Relaxed structures: I4/mmm Ca2ZnN2(001) on R-3m CaCN2(01-12)

3 cells of Ca2ZnN2(001) on 2 of CaCN2(01-12), with [010] along [2-1-10]; the film is strained by +2.9% and +0.6% in the plane and −0.6% along its normal. The learned potential PET-MAD placed the film on the substrate, for up to three pairs of terminations. DFT then relaxed up to 6 Å on each side of the interface, with the rest of the substrate held and the rest of the film rigid, and the same atoms of each slab alone.

The interface (14 C, 38 Ca, 52 N and 12 Zn atoms), relaxed in r2SCAN+rVV10:
116
Lattice="3.6669 0 0 0 10.7578 0 0 0 57.6" pbc="T T F"
N 1.835 1.681 7.179
N 1.835 7.06 7.179
C 1.836 0.521 7.543
C 1.836 5.9 7.543
Ca 0.003 3.148 7.621
Ca 0.003 8.527 7.621
N 1.837 4.724 7.934
N 1.837 10.103 7.934
N 0 2.965 10.021
N 0 8.344 10.021
Ca 1.835 4.524 10.44
Ca 1.835 9.903 10.44
C 0 1.831 10.481
C 0 7.21 10.481
N 0.001 0.696 10.943
N 0.001 6.075 10.943
N 1.833 4.2 12.901
N 1.833 9.578 12.901
Ca 0 0.379 13.385
C 1.833 3.069 13.385
Ca 0 5.758 13.385
C 1.833 8.448 13.385
N 1.833 1.938 13.869
N 1.833 7.317 13.869
N 0 0.071 15.82
N 0 5.449 15.82
Ca 1.833 1.629 16.304
C 0 4.319 16.304
Ca 1.833 7.008 16.304
C 0 9.697 16.304
N 0 3.188 16.788
N 0 8.567 16.788
N 1.833 1.321 18.739
N 1.833 6.699 18.739
C 1.833 0.19 19.224
Ca 0 2.879 19.224
C 1.833 5.568 19.224
Ca 0 8.258 19.224
N 1.833 4.438 19.708
N 1.833 9.817 19.708
N 0.008 2.62 21.709
N 0.007 7.925 21.656
C 0.011 1.46 22.12
C 0.01 6.799 22.145
Ca 1.843 9.54 22.053
Ca 1.843 4.154 22.199
N 0.011 0.308 22.53
N 0.012 5.675 22.645
N 1.85 9.331 24.399
C 1.852 8.151 24.714
N 1.852 3.905 24.952
Ca 0.018 10.697 25.006
C 1.852 2.679 25.103
N 1.854 7.004 25.115
Ca 0.02 5.552 25.154
N 1.852 1.474 25.281
Ca 1.862 7.85 27.409
Ca 1.858 4.149 27.59
N 0.022 5.99 27.628
N 0.022 9.739 27.574
Ca 1.857 0.822 27.654
N 0.021 2.506 27.893
Zn 0.032 9.665 29.425
Zn 0.032 6.022 29.466
Zn 0.033 2.496 29.678
N 0.042 6.051 31.296
N 0.042 9.629 31.262
N 0.045 2.459 31.471
Ca 1.874 7.842 31.513
Ca 1.875 0.668 31.571
Ca 1.874 4.259 31.579
Ca 0.044 2.46 33.721
Ca 0.044 6.046 33.721
Ca 0.044 9.632 33.721
N 1.877 0.667 33.924
N 1.877 4.253 33.924
N 1.877 7.839 33.924
Zn 1.877 0.667 35.749
Zn 1.877 4.253 35.749
Zn 1.877 7.839 35.749
N 1.877 0.667 37.574
N 1.877 4.253 37.574
N 1.877 7.839 37.574
Ca 0.044 2.46 37.778
Ca 0.044 6.046 37.778
Ca 0.044 9.632 37.778
Ca 1.877 0.667 39.947
Ca 1.877 4.253 39.947
Ca 1.877 7.839 39.947
N 0.044 2.46 40.15
N 0.044 6.046 40.15
N 0.044 9.632 40.15
Zn 0.044 2.46 41.975
Zn 0.044 6.046 41.975
Zn 0.044 9.632 41.975
N 0.044 2.46 43.8
N 0.044 6.046 43.8
N 0.044 9.632 43.8
Ca 1.878 0.667 44.005
Ca 1.878 4.253 44.005
Ca 1.878 7.839 44.005
Ca 0.044 2.459 46.153
Ca 0.044 6.045 46.153
Ca 0.044 9.631 46.153
N 1.881 0.665 46.349
N 1.881 4.251 46.349
N 1.881 7.837 46.349
Zn 1.881 0.669 48.169
Zn 1.881 4.255 48.169
Zn 1.881 7.841 48.169
N 1.879 0.669 49.994
N 1.879 4.255 49.994
N 1.879 7.841 49.994
Ca 0.048 2.461 50.216
Ca 0.048 6.047 50.216
Ca 0.048 9.633 50.216

The strained slab of I4/mmm Ca2ZnN2(001) alone (24 Ca, 24 N and 12 Zn atoms), relaxed in r2SCAN+rVV10:
60
Lattice="3.6669 0 0 0 10.7578 0 0 0 35.84" pbc="T T F"
Ca 1.985 0.625 6.582
Ca 1.985 4.211 6.582
Ca 1.985 7.797 6.582
N 0.15 2.419 6.773
N 0.15 6.005 6.773
N 0.15 9.591 6.773
Zn 0.151 2.417 8.598
Zn 0.151 6.003 8.598
Zn 0.151 9.589 8.598
N 0.152 2.416 10.417
N 0.152 6.002 10.417
N 0.152 9.588 10.417
Ca 1.985 0.624 10.624
Ca 1.985 4.21 10.624
Ca 1.985 7.796 10.624
Ca 0.152 2.417 12.779
Ca 0.152 6.003 12.779
Ca 0.152 9.589 12.779
N 1.985 0.624 12.982
N 1.985 4.21 12.982
N 1.985 7.796 12.982
Zn 1.985 0.624 14.807
Zn 1.985 4.21 14.807
Zn 1.985 7.796 14.807
N 1.985 0.624 16.632
N 1.985 4.21 16.632
N 1.985 7.796 16.632
Ca 0.152 2.417 16.837
Ca 0.152 6.003 16.837
Ca 0.152 9.589 16.837
Ca 1.985 0.624 19.005
Ca 1.985 4.21 19.005
Ca 1.985 7.796 19.005
N 0.151 2.417 19.208
N 0.151 6.003 19.208
N 0.151 9.589 19.208
Zn 0.152 2.417 21.033
Zn 0.152 6.003 21.033
Zn 0.152 9.589 21.033
N 0.152 2.417 22.858
N 0.152 6.003 22.858
N 0.152 9.589 22.858
Ca 1.985 0.624 23.063
Ca 1.985 4.21 23.063
Ca 1.985 7.796 23.063
Ca 0.151 2.416 25.211
Ca 0.151 6.002 25.211
Ca 0.151 9.588 25.211
N 1.989 0.622 25.407
N 1.989 4.208 25.407
N 1.989 7.793 25.407
Zn 1.989 0.626 27.227
Zn 1.989 4.212 27.227
Zn 1.989 7.797 27.227
N 1.987 0.626 29.052
N 1.987 4.212 29.052
N 1.987 7.798 29.052
Ca 0.156 2.418 29.274
Ca 0.156 6.004 29.274
Ca 0.156 9.59 29.274
